Relaxed structures: Pnnm PtO2(110) on P63cm YInO3(10-10)

4 cells of PtO2(110) on 1 of YInO3(10-10), with [1-10] along [1-210]; the film is strained by −1.7% and −2.8% in the plane and +1.8% along its normal. The learned potential PET-MAD placed the film on the substrate, for up to three pairs of terminations. DFT then relaxed up to 6 Å on each side of the interface, with the rest of the substrate held and the rest of the film rigid, and the same atoms of each slab alone.

The interface (24 In, 184 O, 56 Pt and 24 Y atoms), relaxed in r2SCAN+rVV10:
288
Lattice="6.2753 0 0 0 12.2627 0 0 0 57.6" pbc="T T F"
O 1.78 0.902 7.186
O 6.059 3.372 7.241
O 4.501 7.035 7.184
O 0.222 9.507 7.24
In 1.829 2.915 7.396
O 2.108 4.929 7.411
In 4.45 9.046 7.394
O 4.168 11.06 7.409
Y 6.204 5.663 7.484
Y 0.073 11.796 7.484
Y 3.153 0.065 9.026
In 5.172 2.873 9.05
Y 3.123 6.197 9.025
In 1.104 9.005 9.048
O 5.403 0.773 9.07
O 3.108 2.478 9.097
O 0.874 6.904 9.069
O 3.17 8.61 9.094
O 5.02 5.004 9.174
O 1.257 11.135 9.175
O 2.168 4.977 10.742
O 4.108 11.108 10.743
In 2.075 2.879 10.913
O 6.245 3.198 10.878
Y 6.27 5.757 10.947
In 4.2 9.011 10.912
O 0.031 9.33 10.877
Y 0.006 11.888 10.947
O 2.009 0.809 11.076
O 4.267 6.94 11.074
O 5.138 0.8 12.556
O 1.138 6.931 12.556
In 5.229 2.879 12.715
O 3.138 3.226 12.715
Y 3.138 5.758 12.715
In 1.046 9.011 12.715
O 3.138 9.357 12.715
Y 3.138 11.889 12.715
O 5.316 4.981 12.865
O 0.959 11.112 12.865
Y 0 0.061 14.526
O 2.275 0.8 14.526
O 0 2.484 14.526
In 2.092 2.879 14.526
O 1.918 4.981 14.526
Y 0 6.193 14.526
O 4 6.931 14.526
O 0 8.615 14.526
In 4.183 9.011 14.526
O 4.357 11.112 14.526
O 5.316 4.981 16.187
O 0.959 11.112 16.187
In 5.229 2.879 16.338
O 3.138 3.226 16.338
Y 3.138 5.758 16.338
In 1.046 9.011 16.338
O 3.138 9.357 16.338
Y 3.138 11.889 16.338
O 5.138 0.8 16.497
O 1.138 6.931 16.497
O 2 0.8 17.991
O 4.275 6.931 17.991
In 2.092 2.879 18.149
O 0 3.226 18.149
Y 0 5.758 18.149
In 4.184 9.011 18.149
O 0 9.357 18.149
Y 0 11.889 18.149
O 2.179 4.981 18.3
O 4.097 11.112 18.3
Y 3.138 0.061 19.961
O 5.413 0.8 19.961
O 3.138 2.484 19.961
In 5.23 2.879 19.961
O 5.056 4.981 19.961
Y 3.138 6.193 19.961
O 0.862 6.931 19.961
O 3.138 8.615 19.961
In 1.046 9.011 19.961
O 1.22 11.112 19.961
O 2.179 4.981 21.622
O 4.097 11.112 21.622
In 2.092 2.879 21.773
O 0 3.226 21.772
Y 0 5.758 21.772
In 4.184 9.011 21.773
O 0 9.357 21.772
Y 0 11.889 21.772
O 2 0.8 21.931
O 4.275 6.931 21.931
O 5.137 0.8 23.465
O 3.128 3.227 23.545
O 1.109 6.961 23.486
O 3.147 9.371 23.52
In 5.211 2.914 23.648
Y 3.102 5.708 23.579
In 1.051 9.057 23.644
Y 3.172 11.845 23.576
O 5.305 5.029 23.712
O 0.929 11.149 23.728
Y 0.036 0.117 25.295
O 0.161 2.427 25.282
O 1.751 4.979 25.301
Y 6.196 6.202 25.291
O 6.043 8.535 25.291
O 2.332 0.718 25.35
In 4.01 8.977 25.418
In 2.244 2.835 25.477
O 3.913 6.818 25.504
O 4.507 11.167 25.528
O 2.279 9.806 26.049
O 4.023 3.638 26.203
Y 2.876 5.58 27.122
In 0.689 9.052 27.105
Y 2.879 11.755 27.1
In 5.697 2.924 27.26
O 1.029 7.131 27.628
O 0.855 1.37 27.679
O 0.905 4.389 27.73
O 0.776 10.935 27.794
O 4.295 1.326 28.397
O 4.314 7.391 28.432
O 4.321 10.529 28.424
O 4.366 4.427 28.535
O 2.272 2.859 29.314
O 2.256 9.005 29.27
O 2.343 5.881 29.446
O 2.327 12.074 29.412
O 6.148 8.977 29.644
Pt 1.077 1.333 29.679
Pt 1.08 4.372 29.727
Pt 1.106 7.412 29.684
Pt 4.181 8.977 29.69
Pt 1.071 10.567 29.746
Pt 4.151 2.849 29.783
Pt 4.287 5.934 29.828
Pt 4.279 12.054 29.765
O 6.125 2.847 29.897
O 6.201 5.914 30.135
O 6.18 12.084 30.142
O 3.934 1.307 31.008
O 3.941 4.378 31.039
O 3.93 7.484 31.003
O 3.962 10.516 30.977
O 1.418 1.328 31.708
O 1.42 4.372 31.724
O 1.4 7.472 31.69
O 1.444 10.493 31.72
O 5.479 2.852 32.584
O 5.468 5.916 32.607
O 5.486 8.986 32.554
O 5.478 12.05 32.606
Pt 4.277 1.32 32.975
Pt 1.136 2.848 32.967
Pt 4.272 4.38 32.986
Pt 1.13 5.917 32.958
Pt 4.275 7.461 32.968
Pt 1.137 8.982 32.966
Pt 4.279 10.516 32.961
Pt 1.14 12.049 32.961
O 3.071 2.847 33.337
O 3.069 5.924 33.328
O 3.074 8.988 33.331
O 3.075 12.046 33.332
O 0.814 1.317 34.203
O 0.814 4.383 34.203
O 0.814 7.448 34.203
O 0.814 10.514 34.203
O 4.594 1.324 34.949
O 4.594 4.39 34.949
O 4.594 7.456 34.949
O 4.594 10.521 34.949
O 2.334 2.851 35.83
O 2.334 5.916 35.83
O 2.334 8.982 35.83
O 2.334 12.048 35.83
Pt 1.126 1.322 36.201
Pt 4.265 2.853 36.2
Pt 1.126 4.388 36.201
Pt 4.265 5.919 36.2
Pt 1.126 7.454 36.201
Pt 4.265 8.985 36.2
Pt 1.126 10.519 36.201
Pt 4.265 12.05 36.2
O 6.195 2.859 36.576
O 6.195 5.924 36.576
O 6.195 8.99 36.576
O 6.195 12.056 36.576
O 3.935 1.317 37.451
O 3.935 4.383 37.451
O 3.935 7.448 37.451
O 3.935 10.514 37.451
O 1.44 1.324 38.197
O 1.44 4.39 38.197
O 1.44 7.456 38.197
O 1.44 10.521 38.197
O 5.455 2.851 39.078
O 5.455 5.916 39.078
O 5.455 8.982 39.078
O 5.455 12.048 39.078
Pt 4.248 1.322 39.449
Pt 1.111 2.853 39.448
Pt 4.248 4.388 39.449
Pt 1.111 5.919 39.448
Pt 4.248 7.454 39.449
Pt 1.111 8.985 39.448
Pt 4.248 10.519 39.449
Pt 1.111 12.05 39.448
O 3.041 2.859 39.824
O 3.041 5.924 39.824
O 3.041 8.99 39.824
O 3.041 12.056 39.824
O 0.781 1.317 40.699
O 0.781 4.383 40.699
O 0.781 7.448 40.699
O 0.781 10.514 40.699
O 4.561 1.324 41.445
O 4.561 4.39 41.445
O 4.561 7.456 41.445
O 4.561 10.521 41.445
O 2.302 2.851 42.325
O 2.302 5.916 42.325
O 2.302 8.982 42.325
O 2.302 12.048 42.325
Pt 1.094 1.322 42.697
Pt 4.233 2.853 42.696
Pt 1.094 4.388 42.697
Pt 4.233 5.919 42.696
Pt 1.094 7.454 42.697
Pt 4.233 8.985 42.696
Pt 1.094 10.519 42.697
Pt 4.233 12.05 42.696
O 6.163 2.859 43.072
O 6.163 5.924 43.072
O 6.163 8.99 43.072
O 6.163 12.056 43.072
O 3.903 1.317 43.947
O 3.903 4.383 43.947
O 3.903 7.448 43.947
O 3.903 10.514 43.947
O 1.407 1.324 44.693
O 1.407 4.39 44.693
O 1.407 7.456 44.693
O 1.407 10.521 44.693
O 5.428 2.856 45.577
O 5.428 5.922 45.577
O 5.428 8.988 45.577
O 5.428 12.053 45.577
Pt 4.223 1.323 45.949
Pt 1.085 2.856 45.943
Pt 4.223 4.389 45.949
Pt 1.085 5.922 45.943
Pt 4.223 7.455 45.949
Pt 1.085 8.988 45.943
Pt 4.223 10.52 45.949
Pt 1.085 12.053 45.943
O 3.015 2.856 46.311
O 3.015 5.921 46.311
O 3.015 8.987 46.311
O 3.015 12.053 46.311
O 0.747 1.324 47.176
O 0.747 4.389 47.176
O 0.747 7.455 47.176
O 0.747 10.521 47.176
O 4.555 1.328 47.917
O 4.555 4.394 47.917
O 4.555 7.459 47.917
O 4.555 10.525 47.917
O 2.293 2.862 48.863
O 2.293 5.928 48.863
O 2.293 8.994 48.863
O 2.293 12.059 48.863
Pt 1.087 1.33 49.204
Pt 4.22 2.861 49.194
Pt 1.087 4.396 49.204
Pt 4.22 5.927 49.194
Pt 1.087 7.461 49.204
Pt 4.22 8.992 49.194
Pt 1.087 10.527 49.204
Pt 4.22 12.058 49.194
O 6.165 2.861 49.649
O 6.165 5.927 49.649
O 6.165 8.992 49.649
O 6.165 12.058 49.649
O 3.93 1.327 50.401
O 3.93 4.392 50.401
O 3.93 7.458 50.401
O 3.93 10.524 50.401

The strained slab of Pnnm PtO2(110) alone (112 O and 56 Pt atoms), relaxed in r2SCAN+rVV10:
168
Lattice="6.2753 0 0 0 12.2627 0 0 0 35.84" pbc="T T F"
O 4.631 1.316 6.958
O 4.631 4.382 6.958
O 4.631 7.448 6.958
O 4.631 10.514 6.958
O 2.422 2.85 7.721
O 2.422 5.915 7.72
O 2.422 8.981 7.721
O 2.422 12.047 7.721
Pt 1.252 1.317 8.19
Pt 4.372 2.849 8.17
Pt 1.253 4.383 8.19
Pt 4.372 5.915 8.17
Pt 1.252 7.448 8.19
Pt 4.372 8.981 8.17
Pt 1.253 10.514 8.19
Pt 4.372 12.046 8.17
O 0.035 2.85 8.544
O 0.035 5.915 8.544
O 0.035 8.981 8.544
O 0.035 12.047 8.543
O 4.042 1.316 9.433
O 4.042 4.382 9.433
O 4.042 7.448 9.433
O 4.042 10.514 9.433
O 1.52 1.316 10.217
O 1.52 4.382 10.217
O 1.52 7.447 10.217
O 1.52 10.513 10.217
O 5.529 2.85 11.067
O 5.529 5.916 11.066
O 5.529 8.982 11.067
O 5.529 12.047 11.067
Pt 4.324 1.318 11.421
Pt 1.187 2.849 11.442
Pt 4.324 4.384 11.421
Pt 1.187 5.914 11.442
Pt 4.323 7.449 11.421
Pt 1.187 8.98 11.442
Pt 4.324 10.515 11.421
Pt 1.187 12.046 11.442
O 3.126 2.85 11.797
O 3.126 5.916 11.797
O 3.126 8.982 11.797
O 3.126 12.047 11.797
O 0.868 1.315 12.674
O 0.868 4.381 12.674
O 0.868 7.447 12.674
O 0.868 10.512 12.674
O 4.648 1.323 13.42
O 4.648 4.388 13.42
O 4.648 7.454 13.42
O 4.648 10.52 13.42
O 2.388 2.849 14.3
O 2.388 5.915 14.3
O 2.388 8.98 14.3
O 2.388 12.046 14.3
Pt 1.18 1.321 14.672
Pt 4.319 2.852 14.671
Pt 1.18 4.386 14.672
Pt 4.319 5.917 14.671
Pt 1.18 7.452 14.672
Pt 4.319 8.983 14.671
Pt 1.18 10.518 14.672
Pt 4.319 12.049 14.671
O 6.249 2.857 15.047
O 6.249 5.923 15.047
O 6.249 8.988 15.047
O 6.249 12.054 15.047
O 3.989 1.315 15.922
O 3.989 4.381 15.922
O 3.989 7.447 15.922
O 3.989 10.512 15.922
O 1.494 1.323 16.668
O 1.494 4.388 16.668
O 1.494 7.454 16.668
O 1.494 10.52 16.668
O 5.51 2.849 17.548
O 5.51 5.915 17.548
O 5.51 8.98 17.548
O 5.51 12.046 17.548
Pt 4.302 1.321 17.919
Pt 1.165 2.852 17.919
Pt 4.302 4.386 17.919
Pt 1.165 5.917 17.919
Pt 4.302 7.452 17.919
Pt 1.165 8.983 17.919
Pt 4.302 10.518 17.919
Pt 1.165 12.049 17.919
O 3.095 2.857 18.295
O 3.095 5.923 18.295
O 3.095 8.988 18.295
O 3.095 12.054 18.295
O 0.836 1.315 19.17
O 0.836 4.381 19.17
O 0.836 7.447 19.17
O 0.836 10.512 19.17
O 4.615 1.323 19.916
O 4.615 4.388 19.916
O 4.615 7.454 19.916
O 4.615 10.52 19.916
O 2.356 2.849 20.796
O 2.356 5.915 20.796
O 2.356 8.98 20.796
O 2.356 12.046 20.796
Pt 1.148 1.321 21.167
Pt 4.287 2.852 21.167
Pt 1.148 4.386 21.167
Pt 4.287 5.917 21.167
Pt 1.148 7.452 21.167
Pt 4.287 8.983 21.167
Pt 1.148 10.518 21.167
Pt 4.287 12.049 21.167
O 6.217 2.857 21.542
O 6.217 5.923 21.542
O 6.217 8.988 21.542
O 6.217 12.054 21.542
O 3.957 1.315 22.418
O 3.957 4.381 22.418
O 3.957 7.447 22.418
O 3.957 10.512 22.418
O 1.461 1.323 23.163
O 1.461 4.388 23.163
O 1.461 7.454 23.163
O 1.461 10.52 23.163
O 5.482 2.854 24.048
O 5.482 5.92 24.048
O 5.482 8.986 24.048
O 5.482 12.052 24.048
Pt 4.277 1.322 24.419
Pt 1.139 2.855 24.414
Pt 4.277 4.387 24.419
Pt 1.139 5.92 24.414
Pt 4.277 7.453 24.419
Pt 1.139 8.986 24.414
Pt 4.277 10.519 24.419
Pt 1.139 12.052 24.414
O 3.07 2.854 24.782
O 3.07 5.92 24.782
O 3.07 8.985 24.782
O 3.07 12.051 24.782
O 0.802 1.322 25.647
O 0.802 4.388 25.647
O 0.802 7.453 25.647
O 0.802 10.519 25.647
O 4.609 1.326 26.388
O 4.609 4.392 26.388
O 4.609 7.458 26.388
O 4.609 10.523 26.388
O 2.347 2.861 27.333
O 2.347 5.926 27.333
O 2.347 8.992 27.333
O 2.347 12.058 27.333
Pt 1.141 1.328 27.675
Pt 4.275 2.859 27.665
Pt 1.141 4.394 27.675
Pt 4.275 5.925 27.665
Pt 1.141 7.46 27.675
Pt 4.275 8.99 27.665
Pt 1.141 10.525 27.675
Pt 4.275 12.056 27.665
O 6.219 2.859 28.12
O 6.219 5.925 28.12
O 6.219 8.991 28.12
O 6.219 12.056 28.12
O 3.984 1.325 28.872
O 3.984 4.391 28.872
O 3.984 7.456 28.872
O 3.984 10.522 28.872

The interface (24 In, 184 O, 56 Pt and 24 Y atoms), relaxed in r2SCAN+rVV10:
288
Lattice="6.2753 0 0 0 12.2627 0 0 0 57.6" pbc="T T F"
O 5.228 4.878 7.131
O 1.048 11.01 7.13
O 2.921 3.334 7.204
O 3.358 9.468 7.201
In 4.972 2.863 7.35
O 4.954 0.848 7.391
Y 3.131 5.629 7.445
O 1.327 6.981 7.39
In 1.307 8.996 7.35
Y 3.145 11.763 7.446
O 2.01 0.744 8.886
O 4.266 6.876 8.884
In 2.024 2.843 9.004
Y 6.27 5.746 8.992
In 4.252 8.974 9.002
Y 0.005 11.876 8.993
O 6.24 3.187 9.065
O 0.037 9.319 9.066
O 2.148 4.976 9.267
O 4.128 11.107 9.267
O 3.102 2.491 10.833
O 5.061 4.984 10.847
O 3.176 8.622 10.832
O 1.215 11.115 10.848
Y 3.141 0.08 10.899
O 5.41 0.811 10.868
In 5.206 2.884 10.877
Y 3.135 6.211 10.899
O 0.866 6.943 10.867
In 1.071 9.016 10.877
O 2.179 4.981 12.522
O 4.097 11.112 12.522
In 2.092 2.879 12.673
O 0 3.226 12.673
Y 0 5.758 12.673
In 4.184 9.011 12.673
O 0 9.357 12.673
Y 0 11.889 12.673
O 2 0.8 12.832
O 4.275 6.931 12.832
O 5.138 0.8 14.325
O 1.138 6.931 14.325
In 5.229 2.879 14.484
O 3.138 3.226 14.484
Y 3.138 5.758 14.484
In 1.046 9.011 14.484
O 3.138 9.357 14.484
Y 3.138 11.889 14.484
O 5.316 4.981 14.635
O 0.959 11.112 14.635
Y 0 0.061 16.296
O 2.275 0.8 16.296
O 0 2.484 16.296
In 2.092 2.879 16.296
O 1.918 4.981 16.296
Y 0 6.193 16.296
O 4 6.931 16.296
O 0 8.615 16.296
In 4.183 9.011 16.296
O 4.357 11.112 16.296
O 5.316 4.981 17.957
O 0.959 11.112 17.957
In 5.229 2.879 18.107
O 3.138 3.226 18.107
Y 3.138 5.758 18.107
In 1.046 9.011 18.107
O 3.138 9.357 18.107
Y 3.138 11.889 18.107
O 5.138 0.8 18.266
O 1.138 6.931 18.266
O 2 0.8 19.76
O 4.275 6.931 19.76
In 2.092 2.879 19.919
O 0 3.226 19.919
Y 0 5.758 19.919
In 4.184 9.011 19.919
O 0 9.357 19.919
Y 0 11.889 19.919
O 2.179 4.981 20.069
O 4.097 11.112 20.069
Y 3.138 0.061 21.73
O 5.413 0.8 21.73
O 3.138 2.484 21.73
In 5.23 2.879 21.73
O 5.056 4.981 21.73
Y 3.138 6.193 21.73
O 0.862 6.931 21.73
O 3.138 8.615 21.73
In 1.046 9.011 21.73
O 1.22 11.112 21.73
O 2.175 4.976 23.335
O 0.08 3.219 23.495
Y 0.026 5.76 23.474
O 6.258 9.307 23.542
O 4.077 11.109 23.451
Y 6.246 11.879 23.522
O 1.998 0.733 23.613
In 2.147 2.84 23.574
In 4.143 9.008 23.643
O 4.206 6.939 23.678
O 3.579 3.282 25.04
O 5.153 0.882 25.246
Y 3.153 5.602 25.194
O 5.296 5.161 25.348
O 1.353 6.936 25.308
Y 3.014 11.968 25.32
In 5.666 3.025 25.499
In 0.889 8.975 25.465
O 3.031 9.518 25.482
O 0.799 11.052 25.561
O 1.219 4.123 26.23
O 1.757 1.183 26.302
O 5.525 8.169 26.526
In 2.744 2.854 26.921
Y 6.25 0.216 27.035
Y 0.078 6.047 26.994
In 3.919 9.164 27.316
O 4.648 2.264 27.67
O 4.38 11.259 27.7
O 4.321 5.461 27.801
O 1.911 8.568 28.433
O 1.702 11.614 28.526
O 1.662 2.425 28.648
O 1.72 5.479 28.552
O 5.914 3.953 29.346
O 5.951 6.992 29.299
O 5.951 10.034 29.346
O 5.936 0.833 29.36
Pt 4.723 2.393 29.684
Pt 4.68 5.463 29.723
Pt 4.745 8.513 29.732
Pt 4.696 11.545 29.719
Pt 1.599 0.853 29.844
Pt 1.629 7.024 29.779
Pt 1.601 10.068 29.772
Pt 1.549 3.965 29.853
O 3.536 0.847 30.104
O 3.512 3.924 30.109
O 3.536 7.006 30.144
O 3.529 10.039 30.152
O 1.335 8.546 31.036
O 1.281 2.41 31.081
O 1.258 5.539 31.059
O 1.274 11.567 31.053
O 5.005 2.418 31.741
O 5.048 11.614 31.749
O 5.018 5.48 31.768
O 5.096 8.539 31.852
O 2.814 0.885 32.644
O 2.815 3.955 32.65
O 2.832 7.02 32.671
O 2.83 10.08 32.668
Pt 4.752 0.885 33.001
Pt 1.615 2.42 33.028
Pt 4.753 3.949 33.008
Pt 1.62 5.494 33.022
Pt 4.769 7.014 33.033
Pt 1.627 8.551 33.02
Pt 4.766 10.077 33.025
Pt 1.62 11.61 33.02
O 0.413 0.881 33.37
O 0.414 3.958 33.373
O 0.425 7.021 33.393
O 0.425 10.08 33.389
O 4.448 2.414 34.258
O 4.448 5.48 34.258
O 4.448 8.546 34.258
O 4.448 11.611 34.258
O 1.952 2.422 35.004
O 1.952 5.488 35.004
O 1.952 8.553 35.004
O 1.952 11.619 35.004
O 5.968 0.883 35.884
O 5.968 3.948 35.884
O 5.968 7.014 35.884
O 5.968 10.08 35.884
Pt 1.624 0.885 36.255
Pt 4.76 2.42 36.255
Pt 1.624 3.951 36.255
Pt 4.76 5.486 36.255
Pt 1.624 7.017 36.255
Pt 4.76 8.551 36.255
Pt 1.624 10.082 36.255
Pt 4.76 11.617 36.255
O 3.554 0.891 36.631
O 3.554 3.956 36.631
O 3.554 7.022 36.631
O 3.554 10.088 36.631
O 1.294 2.414 37.506
O 1.294 5.48 37.506
O 1.294 8.546 37.506
O 1.294 11.611 37.506
O 5.074 2.422 38.252
O 5.074 5.488 38.252
O 5.074 8.553 38.252
O 5.074 11.619 38.252
O 2.814 0.883 39.132
O 2.814 3.948 39.132
O 2.814 7.014 39.132
O 2.814 10.08 39.132
Pt 4.745 0.885 39.503
Pt 1.606 2.42 39.503
Pt 4.745 3.951 39.503
Pt 1.606 5.486 39.503
Pt 4.745 7.017 39.503
Pt 1.606 8.551 39.503
Pt 4.745 10.082 39.503
Pt 1.606 11.617 39.503
O 0.4 0.891 39.878
O 0.4 3.956 39.878
O 0.4 7.022 39.878
O 0.4 10.088 39.878
O 4.415 2.414 40.754
O 4.415 5.48 40.754
O 4.415 8.546 40.754
O 4.415 11.611 40.754
O 1.92 2.422 41.499
O 1.92 5.488 41.499
O 1.92 8.553 41.499
O 1.92 11.619 41.499
O 5.935 0.883 42.38
O 5.935 3.948 42.38
O 5.935 7.014 42.38
O 5.935 10.08 42.38
Pt 1.591 0.885 42.751
Pt 4.728 2.42 42.751
Pt 1.591 3.951 42.751
Pt 4.728 5.486 42.751
Pt 1.591 7.017 42.751
Pt 4.728 8.551 42.751
Pt 1.591 10.082 42.751
Pt 4.728 11.617 42.751
O 3.521 0.891 43.126
O 3.521 3.956 43.126
O 3.521 7.022 43.126
O 3.521 10.088 43.126
O 1.261 2.414 44.001
O 1.261 5.48 44.001
O 1.261 8.546 44.001
O 1.261 11.611 44.001
O 5.041 2.422 44.747
O 5.041 5.488 44.747
O 5.041 8.553 44.747
O 5.041 11.619 44.747
O 2.786 0.888 45.631
O 2.786 3.954 45.631
O 2.786 7.019 45.631
O 2.786 10.085 45.631
Pt 4.719 0.888 45.998
Pt 1.582 2.421 46.003
Pt 4.719 3.954 45.998
Pt 1.582 5.487 46.003
Pt 4.719 7.02 45.998
Pt 1.582 8.552 46.003
Pt 4.719 10.085 45.998
Pt 1.582 11.618 46.003
O 0.374 0.888 46.365
O 0.374 3.953 46.365
O 0.374 7.019 46.365
O 0.374 10.085 46.365
O 4.381 2.421 47.231
O 4.381 5.487 47.231
O 4.381 8.553 47.231
O 4.381 11.618 47.231
O 1.914 2.426 47.972
O 1.914 5.491 47.972
O 1.914 8.557 47.972
O 1.914 11.623 47.972
O 5.927 0.894 48.917
O 5.927 3.96 48.917
O 5.927 7.026 48.917
O 5.927 10.091 48.917
Pt 1.579 0.893 49.248
Pt 1.579 3.958 49.248
Pt 1.579 7.024 49.248
Pt 1.579 10.09 49.248
Pt 4.721 2.427 49.259
Pt 4.721 5.493 49.259
Pt 4.721 8.559 49.259
Pt 4.721 11.624 49.259
O 3.523 0.893 49.704
O 3.523 3.959 49.704
O 3.523 7.024 49.704
O 3.523 10.09 49.704
O 1.289 2.424 50.455
O 1.289 5.49 50.455
O 1.289 8.555 50.455
O 1.289 11.621 50.455
